Relaxed point defects in KCuGeS3 (P2221)

Each is one defect in a periodic cell, named by the atoms that it adds and removes. Nearby atoms may have rearranged, and its site needn't be the most stable one. Unless it was free, the lattice is the bulk crystal's, which may come from another functional.

K in place of one S atom (Cu8Ge8K9S23, charge +1), loosely relaxed in r2SCAN:
48
Lattice="5.3168 -9.1481 0 5.3168 9.1481 0 5.3168 0 10.4977" pbc="T T T"
S 4.024 -0.154 0.002
K 3.801 -4.477 0.142
S 9.16 -0.063 0.112
S 6.569 2.605 0.054
K 4.203 4.817 0.093
Ge 5.283 1.34 1.263
Ge 5.243 -7.634 1.351
Cu 7.877 -1.48 1.391
Cu 2.599 -1.367 1.433
S 3.75 2.563 2.267
S 6.617 0.019 2.642
S 11.863 -0.001 2.672
S 9.195 2.645 2.681
K 6.578 4.517 2.686
K 6.545 -4.546 2.774
S 9.272 -2.664 2.77
S 3.998 -2.575 2.774
Cu 7.939 -7.753 3.872
Ge 10.606 -1.375 3.935
Ge 5.285 -1.308 3.996
Cu 7.902 1.36 4.003
S 6.634 6.552 5.141
S 6.609 -2.519 5.244
K 9.257 -4.569 5.285
S 9.292 0.007 5.27
S 3.913 0.07 5.267
K 9.323 4.548 5.257
S 6.726 -6.531 5.356
S 6.549 2.618 5.351
Ge 10.744 1.31 6.512
Cu 7.979 -1.281 6.646
Ge 5.249 1.404 6.594
Cu 8 7.763 6.552
K 11.946 -4.281 7.57
S 9.41 2.539 7.742
K 6.661 -4.547 7.883
S 9.324 -2.614 7.947
S 6.525 0.022 7.939
S 12.044 -0.04 7.912
S 9.444 -6.489 8.017
S 9.34 6.525 7.953
Cu 8.612 0.579 8.494
Ge 10.713 -1.48 9.196
Cu 13.31 1.375 9.252
Ge 10.511 7.813 9.29
K 7.127 2.716 9.781
S 11.955 6.623 10.432
S 11.943 -2.82 10.458

K in place of one S atom (Cu8Ge8K9S23, charge +3), relaxed in r2SCAN:
48
Lattice="5.3168 -9.1481 0 5.3168 9.1481 0 5.3168 0 10.4977" pbc="T T T"
K 4.023 4.522 0.032
S 6.72 -6.609 0.164
S 6.573 2.546 0.167
Cu 8.09 -1.527 1.166
Ge 5.286 -7.79 1.327
Cu 2.234 -1.607 1.648
Ge 5.994 1.775 2.116
S 3.976 2.421 2.499
S 9.29 2.645 2.506
K 6.639 -4.554 2.624
S 4.02 -2.539 2.587
S 6.728 -0.268 2.623
S 9.35 -2.644 2.688
S 11.898 0.053 2.718
K 6.684 4.777 2.676
Cu 7.871 1.419 3.794
Cu 7.97 -7.752 4.021
Ge 5.253 -1.414 4.014
Ge 10.539 -1.325 3.962
K 9.231 -4.575 5.247
S 6.546 -2.677 5.207
S 9.19 0.06 5.21
S 6.529 2.559 5.249
K 9.253 4.574 5.249
S 6.537 6.593 5.235
S 6.541 -6.472 5.28
S 3.872 -0.058 5.281
Cu 7.971 -1.396 6.466
Ge 5.222 1.326 6.526
Ge 10.564 1.42 6.477
Cu 13.19 -1.419 6.699
S 9.342 -6.51 7.8
S 6.577 -0.057 7.769
K 6.68 4.371 7.809
S 12.043 0.27 7.866
S 9.32 2.534 7.904
K 11.957 4.551 7.866
S 9.3 -2.422 7.985
S 9.3 6.506 7.984
Ge 11.317 -1.775 8.379
Cu 7.536 1.598 8.849
Ge 10.606 7.792 9.172
Cu 13.401 1.526 9.327
S 11.902 -2.551 10.325
S 6.73 -2.536 10.326
K 9.338 -4.521 10.453
K 9.551 0.002 10.495
S 14.621 0.002 10.495

K in place of one S atom (Cu8Ge8K9S23, charge -1), loosely relaxed in r2SCAN:
48
Lattice="5.3168 -9.1481 0 5.3168 9.1481 0 5.3168 0 10.4977" pbc="T T T"
S 6.532 2.57 0.035
K 4.248 4.734 0.044
K 3.782 -4.48 0.1
S 6.721 -3.433 0.06
S 9.037 -0.145 0.06
S 3.622 0.147 0.13
Cu 7.778 -1.705 1.245
Ge 5.137 1.37 1.235
Ge 5.146 -7.69 1.281
Cu 2.516 -1.346 1.465
S 6.571 -0.038 2.504
S 3.89 2.717 2.467
S 9.14 2.63 2.633
S 3.957 -2.569 2.739
S 11.799 0.042 2.715
K 6.568 4.533 2.656
K 6.531 -4.572 2.813
S 9.265 -2.663 2.75
Cu 7.924 -7.704 3.867
Ge 10.554 -1.366 3.937
Ge 5.285 -1.299 3.93
Cu 7.829 1.313 3.922
S 6.613 6.543 5.109
S 6.603 -2.475 5.223
S 9.277 0.043 5.238
S 3.924 0.082 5.202
K 9.287 4.567 5.227
S 6.698 -6.377 5.263
K 9.27 -4.499 5.333
S 6.55 2.602 5.331
Ge 10.792 1.386 6.431
Cu 7.989 7.776 6.474
Ge 5.247 1.39 6.579
Cu 8.041 -1.292 6.668
K 11.904 -4.231 7.603
S 12.044 0.073 7.695
S 9.394 2.547 7.672
K 6.686 -4.504 7.869
S 6.529 0.034 7.93
S 9.319 6.534 7.89
S 9.442 -6.483 7.989
S 9.352 -2.539 8.055
Cu 8.743 0.497 8.423
Cu 13.264 1.37 9.172
Ge 10.474 7.817 9.247
Ge 10.857 -1.464 9.528
K 7.157 2.649 9.782
S 11.905 6.644 10.431

K in place of one S atom (Cu8Ge8K9S23, charge -3), loosely relaxed in r2SCAN:
48
Lattice="5.3168 -9.1481 0 5.3168 9.1481 0 5.3168 0 10.4977" pbc="T T T"
K 3.748 -4.438 0.048
S 4.073 -0.133 0.006
K 1.867 2.152 0.073
S 6.665 -3.725 0.159
S 8.068 -0.163 0.205
Ge 9.679 1.304 0.85
Ge 5.365 1.297 1.217
Cu 7.783 -2.097 1.314
Cu 2.592 -1.323 1.385
S 3.975 2.615 2.385
S 6.599 -9.032 2.61
S 9.095 2.732 2.561
K 6.585 4.621 2.624
S 6.557 -0.053 2.723
S 9.347 -2.67 2.814
S 3.973 -2.527 2.8
K 6.431 -4.565 2.924
Cu 8.005 -7.705 3.878
Ge 10.724 -1.277 3.856
Cu 7.878 1.391 3.929
Ge 5.232 -1.272 4.08
S 6.756 -6.313 5.246
S 9.365 0.101 5.151
S 6.641 6.61 5.172
S 6.635 -2.484 5.254
S 6.558 2.687 5.282
K 9.248 4.692 5.271
K 9.345 -4.512 5.362
S 3.945 0.13 5.356
Ge 10.772 1.498 6.384
Cu 8.252 -1.313 6.601
Ge 5.457 1.366 6.634
Cu 7.97 7.801 6.633
S 11.977 0.223 7.679
S 9.417 2.708 7.661
K 6.772 4.705 7.677
S 6.825 0.006 7.775
K 6.648 -4.303 7.854
S 9.454 -2.693 7.947
S 9.573 -6.518 8.01
S 9.325 6.621 8.013
Cu 8.804 0.737 8.525
Cu 13.254 1.531 9.125
Ge 11.105 -1.68 9.288
Ge 10.453 8.097 9.48
S 11.822 2.75 10.495
K 9.566 4.753 10.469
S 11.95 6.575 10.471

K in place of one S atom (Cu8Ge8K9S23, charge +2, atomic moments summing to 0.7 μB), relaxed in r2SCAN:
48
Lattice="5.3168 -9.1481 0 5.3168 9.1481 0 5.3168 0 10.4977" pbc="T T T"
K 4.394 0.012 0.002
K 4.008 4.521 0.034
S 6.7 -6.616 0.14
S 6.547 2.569 0.108
Cu 8.071 -1.531 1.195
Ge 5.274 -7.79 1.312
Cu 2.262 -1.568 1.63
Ge 6.033 1.919 2.173
S 3.924 2.443 2.47
S 9.308 2.649 2.513
K 6.655 -4.556 2.603
S 4.01 -2.541 2.595
S 6.703 -0.234 2.592
K 6.696 4.834 2.639
S 9.349 -2.651 2.694
S 11.885 0.061 2.714
Cu 7.884 1.422 3.82
Cu 7.959 -7.74 4.017
Ge 5.275 -1.389 3.978
Ge 10.536 -1.33 3.959
K 9.233 -4.582 5.244
S 6.54 -2.672 5.191
S 9.196 0.045 5.222
K 9.254 4.573 5.247
S 6.542 6.584 5.208
S 6.527 -6.481 5.299
S 3.878 -0.049 5.266
S 6.537 2.569 5.287
Cu 7.966 -1.412 6.473
Ge 5.217 1.33 6.526
Ge 10.577 1.389 6.511
Cu 7.889 7.725 6.68
S 9.337 -6.507 7.795
S 6.562 -0.069 7.769
K 6.694 4.321 7.844
S 12.02 0.238 7.897
S 9.304 2.531 7.895
K 11.965 4.548 7.884
S 9.258 -2.443 8.017
S 9.316 6.498 7.983
Ge 11.351 -1.895 8.328
Cu 7.552 1.561 8.86
Ge 10.595 7.794 9.186
Cu 13.376 1.531 9.304
S 6.719 -2.526 10.344
S 11.886 -2.567 10.37
K 9.32 -4.527 10.456
S 14.586 0.002 10.494

K in place of one S atom (Cu8Ge8K9S23, charge -2, atomic moments summing to 0.7 μB), loosely relaxed in r2SCAN:
48
Lattice="5.3168 -9.1481 0 5.3168 9.1481 0 5.3168 0 10.4977" pbc="T T T"
S 9.04 -0.153 0.014
K 4.257 4.742 0.008
K 3.783 -4.426 0.126
S 6.735 -3.447 0.071
S 6.527 2.564 0.05
S 3.71 0.051 0.179
Ge 5.103 -7.694 1.242
Cu 7.789 -1.696 1.231
Ge 5.161 1.355 1.263
Cu 2.508 -1.409 1.475
S 3.843 2.723 2.407
S 6.566 -0.069 2.516
S 9.111 2.597 2.626
S 3.957 -2.692 2.688
S 11.754 0.013 2.655
K 6.546 4.494 2.679
K 6.519 -4.561 2.82
S 9.243 -2.676 2.752
Cu 7.866 -7.707 3.773
Ge 5.223 -1.353 3.893
Ge 10.533 -1.367 3.93
Cu 7.747 1.341 3.952
S 3.834 -0.008 4.988
S 6.57 6.523 5.102
S 6.69 -6.382 5.229
S 6.585 -2.462 5.228
S 9.266 0.066 5.22
K 9.252 4.529 5.243
K 9.252 -4.494 5.372
S 6.512 2.649 5.372
Ge 10.816 1.367 6.417
Cu 8.004 7.76 6.414
Cu 8.011 -1.226 6.678
Ge 5.107 1.445 6.662
K 11.905 -4.236 7.621
S 12.145 0.123 7.655
S 9.431 2.504 7.698
K 6.717 -4.508 7.86
S 9.344 6.556 7.868
S 6.592 0.09 8.038
S 9.383 -2.448 8.056
S 9.482 -6.24 8.192
Cu 8.827 0.447 8.487
Cu 13.327 1.445 9.173
Ge 10.537 7.834 9.218
Ge 10.946 -1.432 9.505
K 7.24 2.611 9.866
S 11.895 6.595 10.436

Cu in place of one S atom (Cu9Ge8K8S23, charge +1), relaxed in r2SCAN:
48
Lattice="5.3168 -9.1481 0 5.3168 9.1481 0 5.3168 0 10.4977" pbc="T T T"
K 3.927 -4.501 0.035
S 3.98 -0.031 0.04
S 9.256 0.004 0.044
S 6.626 2.631 0.052
Cu 2.342 1.718 0.877
Ge 5.396 -7.748 1.265
Ge 5.408 1.325 1.271
Cu 7.967 -1.397 1.357
Cu 2.598 -1.347 1.39
S 3.83 2.524 2.341
S 9.356 2.627 2.51
K 6.642 4.606 2.629
K 6.586 -4.508 2.686
S 9.289 -2.669 2.74
S 4.009 -2.566 2.726
S 11.865 -0.078 2.743
S 6.681 0.017 2.655
Cu 7.893 -7.778 3.932
Cu 8.019 1.414 3.914
Ge 10.577 -1.431 4.015
Ge 5.294 -1.326 3.977
S 6.611 -2.543 5.218
K 9.294 4.584 5.22
S 6.596 6.497 5.238
S 6.641 -6.506 5.34
K 9.269 -4.594 5.285
S 3.946 0.049 5.265
S 9.27 0.019 5.286
S 6.572 2.614 5.261
Ge 10.664 1.368 6.545
Cu 7.973 -1.334 6.62
Ge 5.304 1.402 6.565
Cu 7.965 7.78 6.557
S 9.365 2.657 7.768
K 6.692 4.598 7.815
S 9.413 -6.5 7.907
K 6.656 -4.524 7.859
S 9.332 -2.622 7.928
S 6.607 0.031 7.904
S 11.99 0.009 7.885
S 9.34 6.571 7.938
Cu 8.284 1.092 8.892
Ge 10.671 -1.427 9.145
Cu 13.316 1.394 9.189
Ge 10.582 7.814 9.234
S 11.941 -2.651 10.449
S 11.954 6.593 10.425
K 9.383 4.688 10.468

Cu in place of one S atom (Cu9Ge8K8S23, charge -1), loosely relaxed in r2SCAN:
48
Lattice="5.3168 -9.1481 0 5.3168 9.1481 0 5.3168 0 10.4977" pbc="T T T"
S 9.271 0.011 0.015
K 4.008 4.556 0.022
S 6.714 -6.615 0.077
S 6.56 2.57 0.113
Cu 5.019 -1.215 0.914
Ge 5.105 1.196 1.222
Ge 5.321 -7.783 1.307
Cu 7.878 -1.365 1.332
Cu 2.48 -1.416 1.455
K 6.702 -4.522 2.547
S 9.381 2.67 2.543
S 4.055 2.69 2.584
K 6.639 4.455 2.607
S 6.659 -9.072 2.686
S 9.36 -2.573 2.674
S 4.09 -2.427 2.651
S 6.786 0.099 2.786
Cu 8.024 -7.668 3.941
Ge 10.643 -1.361 3.953
Ge 5.445 -1.234 4.002
Cu 8.103 1.477 4.041
S 6.707 6.531 5.096
K 9.321 -4.629 5.195
S 6.596 -2.664 5.164
S 6.621 -6.498 5.326
S 3.989 0.034 5.27
S 9.339 -0.008 5.298
K 9.339 4.58 5.259
S 6.672 2.646 5.402
Cu 7.993 -1.479 6.53
Ge 10.751 1.326 6.6
Ge 5.336 1.376 6.584
Cu 8.003 7.75 6.551
S 9.328 -2.858 7.746
S 9.338 -6.585 7.843
S 6.673 -0.06 7.836
S 9.391 2.562 7.832
K 11.969 -4.454 7.895
S 11.974 -0.075 7.861
K 11.983 4.534 7.919
S 9.35 6.525 7.972
Ge 10.001 -1.101 9.011
Cu 7.871 1.449 8.999
Cu 13.212 1.386 9.19
Ge 10.62 7.805 9.205
K 9.317 -4.591 10.434
S 11.836 -2.498 10.362
S 12.012 6.596 10.403

Cu in place of one S atom (Cu9Ge8K8S23, charge -3), relaxed in r2SCAN:
48
Lattice="5.3168 -9.1481 0 5.3168 9.1481 0 5.3168 0 10.4977" pbc="T T T"
K 3.936 -4.524 0.035
S 6.634 2.633 0.018
S 9.314 0.019 0.081
S 6.484 6.218 0.088
Ge 5.151 1.115 0.88
Cu 2.311 1.829 0.888
Ge 5.32 -7.584 1.317
Cu 7.979 -1.466 1.334
Cu 2.456 -1.671 1.482
S 3.753 2.74 2.296
K 6.608 -4.478 2.64
S 6.777 0.04 2.639
K 6.487 4.394 2.604
S 4.075 -2.556 2.694
S 11.825 -0.079 2.748
S 9.272 2.713 2.653
S 9.314 -2.649 2.814
Cu 7.887 -7.692 3.774
Ge 5.431 -1.261 3.861
Cu 7.969 1.427 4.001
Ge 10.593 -1.388 4.058
S 3.948 0.081 5.081
S 6.608 -2.569 5.18
S 6.55 2.747 5.236
K 9.334 4.673 5.222
S 6.679 6.523 5.22
S 6.682 -6.45 5.272
K 9.248 -4.522 5.305
S 9.319 0.059 5.332
Ge 5.244 1.436 6.415
Ge 10.826 1.357 6.547
Cu 8.022 -1.406 6.591
Cu 8.143 7.787 6.553
S 6.613 0.144 7.587
S 9.467 2.716 7.673
S 9.412 -6.495 7.847
K 11.987 -4.382 7.802
S 12.103 0.009 7.789
K 6.718 -4.523 7.895
S 9.338 -2.667 7.95
S 9.548 6.717 8.012
Cu 8.293 1.25 8.723
Cu 13.328 1.396 9.181
Ge 5.613 -1.201 9.402
Ge 10.492 -1.255 9.452
S 7.748 -0.096 10.31
K 9.287 4.613 10.334
S 12.011 -2.811 10.453

Cu in place of one S atom (Cu9Ge8K8S23, charge -2, atomic moments summing to 0.8 μB), loosely relaxed in r2SCAN:
48
Lattice="5.3168 -9.1481 0 5.3168 9.1481 0 5.3168 0 10.4977" pbc="T T T"
K 3.934 -4.52 0.031
S 6.631 2.632 0.023
S 9.355 0.033 0.072
S 6.462 6.197 0.087
Ge 5.226 1.104 0.889
Cu 2.473 1.671 0.86
Ge 5.412 -7.625 1.318
Cu 7.968 -1.386 1.347
Cu 2.457 -1.701 1.482
S 3.841 2.644 2.297
K 6.635 -4.501 2.636
S 9.327 2.692 2.604
K 6.519 4.418 2.623
S 4.076 -2.576 2.705
S 6.736 0.08 2.654
S 9.292 -2.643 2.794
S 11.839 -0.106 2.75
Cu 7.905 -7.715 3.776
Ge 5.4 -1.262 3.879
Cu 7.985 1.465 3.982
Ge 10.569 -1.392 4.052
S 3.931 0.074 5.116
S 6.604 -2.556 5.182
S 6.544 2.754 5.234
K 9.329 4.661 5.215
S 6.647 6.528 5.224
S 6.687 -6.475 5.27
K 9.249 -4.501 5.314
S 9.296 0.069 5.317
Ge 5.232 1.456 6.418
Ge 10.788 1.37 6.54
Cu 7.991 -1.389 6.598
Cu 8.111 7.789 6.563
S 6.578 0.152 7.604
S 9.45 2.728 7.68
S 9.401 -6.47 7.849
K 11.981 -4.364 7.81
S 12.061 0.011 7.821
K 6.704 -4.515 7.877
S 9.34 -2.578 7.984
S 9.505 6.695 8.01
Cu 8.272 1.253 8.716
Cu 13.321 1.388 9.182
Ge 5.585 -1.245 9.375
Ge 10.476 -1.18 9.436
S 7.823 -0.205 10.249
K 9.24 4.622 10.363
S 11.95 -2.668 10.459

Cu in place of one S atom (Cu9Ge8K8S23, charge -4, atomic moments summing to 0.8 μB), relaxed in r2SCAN:
48
Lattice="5.3168 -9.1481 0 5.3168 9.1481 0 5.3168 0 10.4977" pbc="T T T"
K 3.937 -4.553 0.028
S 6.605 2.612 0.003
S 9.233 0.031 0.143
S 6.543 6.131 0.152
Ge 5.145 1.084 0.887
Cu 2.319 1.827 0.884
Ge 5.293 -7.597 1.28
Cu 7.93 -1.462 1.363
Cu 2.471 -1.673 1.482
S 3.741 2.749 2.307
K 6.485 4.377 2.592
K 6.596 -4.486 2.655
S 4.088 -2.54 2.718
S 11.828 -0.072 2.724
S 6.775 0.06 2.702
S 9.293 2.745 2.662
S 9.294 -2.652 2.8
Cu 7.894 -7.705 3.778
Ge 5.434 -1.253 3.899
Ge 10.585 -1.38 4.019
Cu 7.985 1.477 4.019
S 3.953 0.089 5.112
S 6.621 -2.58 5.195
S 6.532 2.829 5.199
K 9.327 4.694 5.23
S 6.65 6.529 5.188
S 6.693 -6.449 5.272
K 9.243 -4.507 5.305
S 9.335 0.07 5.31
Ge 5.292 1.471 6.4
Ge 10.83 1.359 6.546
Cu 8.122 7.757 6.538
Cu 8.048 -1.41 6.575
S 6.674 0.201 7.497
S 9.476 2.734 7.651
S 9.424 -6.488 7.843
K 12 -4.364 7.8
S 12.106 0.006 7.78
K 6.718 -4.509 7.908
S 9.451 6.565 7.942
S 9.35 -2.651 7.959
Cu 8.295 1.298 8.735
Cu 13.332 1.392 9.176
Ge 5.592 -1.284 9.383
Ge 10.494 -1.252 9.485
S 7.82 -0.087 10.31
K 9.297 4.617 10.347
S 11.989 -2.837 10.486

Cu in place of one Ge atom (Cu9Ge7K8S24, charge -3), relaxed in r2SCAN:
48
Lattice="5.3168 -9.1481 0 5.3168 9.1481 0 5.3168 0 10.4977" pbc="T T T"
K 4.043 -4.722 0.025
S 9.331 0.069 0.028
S 6.568 2.572 0.023
K 3.952 4.546 0.026
Cu 5.304 -7.598 1.313
Cu 2.599 -1.351 1.339
Cu 8.031 -1.353 1.282
Ge 5.314 1.334 1.312
S 6.601 -9.075 2.581
K 6.588 -4.721 2.586
S 6.706 0.018 2.641
S 4.045 2.564 2.597
S 9.243 2.808 2.64
K 6.667 4.55 2.586
S 4.031 -2.566 2.68
S 9.349 -2.625 2.701
Ge 10.753 -1.343 3.837
Cu 7.963 -7.835 3.934
Ge 5.334 -1.347 3.923
Cu 8.02 1.447 3.909
K 9.322 -4.58 5.233
S 6.638 -2.616 5.154
S 9.311 -0.035 5.201
K 9.284 4.553 5.196
S 6.606 6.465 5.178
S 6.662 -6.547 5.327
S 3.981 -0.024 5.284
S 6.595 2.564 5.367
Ge 10.628 1.337 6.492
Cu 7.981 -1.382 6.566
Ge 5.317 1.339 6.63
Cu 7.974 7.691 6.551
S 9.351 2.576 7.741
S 9.266 -6.555 7.792
S 11.962 -0.034 7.828
S 6.643 -0.028 7.92
K 6.659 4.548 7.919
K 11.936 4.575 7.881
S 9.344 6.472 7.932
S 9.319 -2.627 7.964
Ge 10.61 -1.347 9.194
Cu 13.28 1.315 9.185
Cu 7.95 1.46 9.2
Ge 10.511 7.81 9.275
S 11.922 -2.559 10.431
S 11.92 6.528 10.409
S 12.006 -6.356 10.472
S 9.242 0.017 10.48

Cu in place of one Ge atom (Cu9Ge7K8S24, charge -2, atomic moments summing to 0.8 μB), relaxed in r2SCAN:
48
Lattice="5.3168 -9.1481 0 5.3168 9.1481 0 5.3168 0 10.4977" pbc="T T T"
K 4.033 -4.696 0.023
S 9.336 0.051 0.006
S 6.589 2.579 0.044
K 3.953 4.552 0.011
Cu 5.326 -7.686 1.314
Cu 2.613 -1.336 1.334
Cu 8.028 -1.342 1.28
Ge 5.314 1.34 1.31
K 6.598 -4.69 2.592
S 6.693 0.019 2.641
S 11.925 0.041 2.615
S 4.025 2.571 2.573
S 9.288 2.744 2.623
K 6.672 4.553 2.599
S 4.017 -2.563 2.677
S 9.337 -2.622 2.694
Cu 7.972 -7.83 3.941
Ge 5.329 -1.351 3.923
Ge 10.71 -1.353 3.861
Cu 8.027 1.446 3.924
K 9.314 -4.573 5.234
S 6.631 -2.616 5.153
S 9.304 -0.028 5.222
K 9.285 4.558 5.201
S 6.604 6.489 5.173
S 6.648 -6.55 5.319
S 3.978 -0.022 5.276
S 6.593 2.578 5.354
Ge 10.628 1.347 6.513
Cu 7.983 -1.396 6.565
Ge 5.313 1.345 6.611
Cu 7.974 7.698 6.551
S 9.28 -6.555 7.799
S 11.964 -0.029 7.835
S 9.342 2.585 7.759
S 6.645 -0.027 7.897
K 6.657 4.556 7.91
K 11.939 4.581 7.879
S 9.342 6.492 7.935
S 9.326 -2.629 7.964
Ge 10.613 -1.35 9.192
Cu 13.275 1.319 9.178
Cu 7.92 1.461 9.191
Ge 10.543 7.802 9.252
S 11.932 -2.559 10.432
S 11.93 6.539 10.415
S 11.974 -6.393 10.496
S 9.253 0.027 10.47

Ge in place of one S atom (Cu8Ge9K8S23, charge -2), relaxed in r2SCAN:
48
Lattice="5.3168 -9.1481 0 5.3168 9.1481 0 5.3168 0 10.4977" pbc="T T T"
S 6.533 -6.479 0.032
K 3.971 -4.54 0.024
S 6.678 2.674 0.112
Ge 5.217 1.358 1.206
Ge 5.332 -7.799 1.304
Cu 7.954 -1.393 1.311
Cu 2.616 -1.521 1.396
K 6.682 -4.567 2.594
S 1.358 -0.032 2.627
S 6.695 0.03 2.642
S 9.371 2.588 2.577
S 4.063 2.734 2.579
S 4.052 -2.692 2.726
S 9.335 -2.579 2.724
K 6.636 4.542 2.651
Cu 8.001 -7.708 3.858
Ge 5.364 -1.353 3.881
Ge 10.612 -1.324 3.984
Cu 8.002 1.386 3.964
S 3.952 -0.011 5.141
K 9.303 -4.574 5.241
S 6.63 -2.592 5.183
K 9.352 4.573 5.247
S 6.64 6.534 5.157
S 6.621 -6.554 5.306
S 6.63 2.619 5.335
S 9.268 0.014 5.351
Ge 5.291 1.329 6.511
Cu 8.012 7.762 6.532
Cu 8.001 -1.435 6.635
Ge 10.678 1.354 6.612
S 9.322 -6.569 7.767
K 11.955 -4.538 7.837
S 12.011 -0.031 7.849
S 9.36 2.689 7.767
K 6.691 -4.578 7.893
S 9.39 -2.731 7.905
S 6.673 0.037 7.867
S 9.384 6.559 7.913
Cu 7.927 1.523 9.105
Cu 13.265 1.393 9.185
Ge 10.649 7.804 9.191
Ge 10.537 -1.359 9.286
S 12.006 -2.672 10.378
Ge 8.986 -0.002 10.496
S 14.597 0.001 10.496
K 9.294 4.545 10.462
S 11.86 6.487 10.457

Ge in place of one S atom (Cu8Ge9K8S23, charge -1, atomic moments summing to 0.6 μB), relaxed in r2SCAN:
48
Lattice="5.3168 -9.1481 0 5.3168 9.1481 0 5.3168 0 10.4977" pbc="T T T"
K 3.98 -4.548 0.002
S 9.27 0.001 -0.001
S 6.549 -6.494 0.063
S 6.668 2.67 0.109
Ge 5.298 -7.786 1.31
Cu 7.945 -1.398 1.305
Ge 5.262 1.362 1.255
Cu 2.518 -1.475 1.403
K 6.679 -4.563 2.599
S 6.714 0.036 2.648
S 9.355 2.614 2.579
S 4.076 2.715 2.604
K 6.647 4.54 2.648
S 4.046 -2.592 2.651
S 9.337 -2.582 2.706
S 11.96 0.031 2.664
Cu 8.016 -7.704 3.911
Ge 5.366 -1.329 3.884
Ge 10.618 -1.349 3.963
Cu 8.011 1.389 3.968
S 6.658 6.548 5.14
K 9.313 -4.574 5.242
S 6.619 -2.6 5.156
S 3.985 0.001 5.193
K 9.34 4.575 5.246
S 6.61 -6.546 5.333
S 9.301 0 5.303
S 6.648 2.607 5.349
Ge 5.299 1.353 6.531
Cu 8.019 7.756 6.53
Cu 8.015 -1.441 6.585
Ge 10.682 1.331 6.611
S 9.326 -6.568 7.784
S 6.642 -0.024 7.829
S 12.031 -0.037 7.845
S 9.354 2.594 7.837
K 6.649 4.609 7.839
K 6.687 -4.584 7.887
S 9.404 -2.714 7.882
S 9.369 6.534 7.914
Cu 7.832 1.479 9.095
Ge 10.581 -1.365 9.238
Cu 13.259 1.397 9.191
Ge 10.617 7.793 9.185
S 11.996 -2.669 10.38
S 11.878 6.501 10.424
Ge 9.03 0 10.495
K 9.301 4.549 10.483

Ge in place of one K atom (Cu8Ge9K7S24, charge +1), loosely relaxed in r2SCAN:
48
Lattice="5.3168 -9.1481 0 5.3168 9.1481 0 5.3168 0 10.4977" pbc="T T T"
S 3.985 -0.077 0.03
S 6.484 2.512 0.021
S 6.595 -6.533 0.08
Ge 5.288 -7.805 1.314
Cu 2.615 -1.421 1.321
Cu 8.022 -1.406 1.3
Ge 5.356 1.165 1.407
S 4.028 2.561 2.431
K 6.733 -4.485 2.525
S 9.275 2.622 2.484
K 6.574 4.61 2.542
S 1.335 0.015 2.615
S 4.031 -2.587 2.694
S 9.366 -2.601 2.696
S 6.73 -0.068 2.682
Cu 7.982 -7.743 3.901
Ge 10.642 -1.366 3.938
Cu 7.995 1.406 3.941
Ge 5.304 -1.382 3.989
S 6.648 -2.598 5.187
K 9.305 4.579 5.187
S 6.652 6.564 5.163
S 6.629 -6.514 5.3
K 9.346 -4.55 5.253
S 9.304 0.023 5.253
S 4.002 0.054 5.255
S 6.636 2.623 5.323
Ge 10.725 1.309 6.513
Cu 8.023 7.773 6.535
Cu 7.982 -1.349 6.565
Ge 5.352 1.394 6.598
S 9.349 -6.499 7.81
K 6.655 -4.474 7.821
S 9.333 2.58 7.765
S 9.346 -2.594 7.918
S 6.685 0.015 7.923
S 12.01 -0.012 7.858
K 6.722 4.63 7.896
S 9.354 6.545 7.909
Cu 13.316 1.387 9.128
Ge 10.663 -1.395 9.164
Ge 10.611 7.744 9.205
Cu 8.017 1.403 9.275
Ge 9.491 3.368 10.153
S 11.985 -2.589 10.391
S 11.919 6.51 10.432
K 9.32 -4.526 10.476
S 14.586 0.005 10.484

Ge in place of one Cu atom (Cu7Ge9K8S24, charge +3), loosely relaxed in r2SCAN:
48
Lattice="5.3168 -9.1481 0 5.3168 9.1481 0 5.3168 0 10.4977" pbc="T T T"
K 3.965 -4.614 0.001
S 3.949 -0.002 0.017
S 6.627 2.618 0.024
S 6.61 -6.551 0.055
Ge 5.262 1.45 1.22
Cu 2.663 -1.419 1.31
Ge 7.971 -1.218 1.313
Ge 5.364 -7.701 1.4
S 9.248 -2.489 2.623
S 1.371 0.004 2.602
S 4.011 2.607 2.554
S 9.312 2.619 2.588
K 6.662 4.538 2.611
K 6.632 -4.661 2.688
S 4.058 -2.628 2.663
S 6.665 0.087 2.654
Cu 7.986 -7.773 3.935
Ge 5.287 -1.462 4.014
Ge 10.666 -1.233 3.98
Cu 8.002 1.389 3.979
S 6.565 6.529 5.101
S 6.676 -2.632 5.194
S 3.975 -0.024 5.221
S 6.624 -6.567 5.311
K 9.295 -4.617 5.262
S 9.272 -0.002 5.284
S 6.598 2.576 5.311
K 9.304 4.544 5.257
Cu 7.955 7.74 6.506
Cu 8.005 -1.408 6.605
Ge 5.315 1.332 6.558
Ge 10.631 1.39 6.565
S 9.34 -6.563 7.79
S 12 -0.005 7.834
S 9.309 2.585 7.802
K 6.644 4.533 7.846
S 6.661 -0.024 7.889
K 11.955 4.544 7.854
S 9.279 6.516 7.918
S 9.386 -2.625 8.01
Ge 10.6 -1.238 9.13
Cu 13.269 1.398 9.128
Ge 10.663 7.692 9.098
Cu 7.973 1.365 9.183
K 9.311 4.487 10.42
S 11.896 6.528 10.449
S 12.019 -2.486 10.492
S 14.592 0.087 10.464
